Computed properties of K3MoTe4 (I-43m)

K3MoTe4 was derived from K3MoS4 (I-43m; itself a constructed crystal) by replacing S by Te.

Method
The geometry is from r2SCAN (VASP, 520 eV cutoff) under symmetry constraints. Values from PBEsol (VASP) and the machine-learned potential MACE-MPA-0 follow a separate relaxation.

Computing times, on virtual CPUs of a shared Intel Xeon server
Method | k-points | One run
r2SCAN (VASP) | 7×7×7 | not given
r2SCAN (GPAW) | 7×7×7 | 9.2 min on 8 CPUs
PBEsol (VASP) | 7×7×7 | not given
v2-sregTM (VASP) | 7×7×7 | not given
LAK (VASP) | 7×7×7 | not given
MACE-MPA-0 | n/a | under 1 s on 1 CPU
PBEsol+DMFT (w2dynamics) | 6×6×6 | not given
One run is the wall time to compute the 8-atom cell from scratch, at fixed geometry with those k-points, plus any analysis of its bands, orbitals and charges, which differs between methods. DMFT's k-points and times are for primitive cells, which can have fewer atoms, and one run covers its bands and all the iterations of its loop.

r2SCAN tends to overstate a metal's moments. The density of states is a broadened average over interpolated bands, and can be 20% or more from the value at the Fermi level itself. Bulk K3MoTe4 was computed with parallel spins. At its relaxed geometry under PBEsol, one antiparallel start ends about 35 meV per magnetic atom higher, and no other order was tried. That test may not hold for r2SCAN, which finds much larger moments.

Properties
Method | Formation energy (eV/atom) | Spin moment per atom (μB) | Volume per atom (Å³) | Density of states at E_F (states/eV per atom)
r2SCAN | −0.758 | 0.13 | 38.43 | 0.44
PBEsol | −0.520 | 0.11 | 36.39 | 0.51
MACE-MPA-0 | −0.597 | n/a | 40.04 | n/a

It has no band gap in r2SCAN, and the states at the Fermi level are mainly Mo d and Te p. The hybrid HSE06 in the program VASP has no result, as it failed a test of convergence. Dynamical mean-field theory (PBEsol+DMFT in w2dynamics; U = 3.7 eV and J = 0.53 eV on Mo d; a static U of 2 eV on Te p) describes the paramagnet at 600 K. Such results depend on U and J, and some true Mott insulators stay metals. The paramagnet is a metal whose quasiparticles are damped, so its mass enhancement is rough. It has a mass enhancement of 1.6 and unscreened d moments of up to 0.9 μB.

Stability
At 0 K, MACE-MPA-0 finds almost no stiffness against one strain.

Structure
The crystal is cubic (I-43m). Its primitive cell in fractional coordinates:
a, b, c = 7.364, 7.364, 7.364 Å; α, β, γ = 109.47°, 109.47°, 109.47°
Te 0.3513 0 0
Te 0 0.3513 0
Te 0.6487 0.6487 0.6487
Te 0 0 0.3513
K 0.5 0.5 0
K 0.5 0 0.5
K 0 0.5 0.5
Mo 0 0 0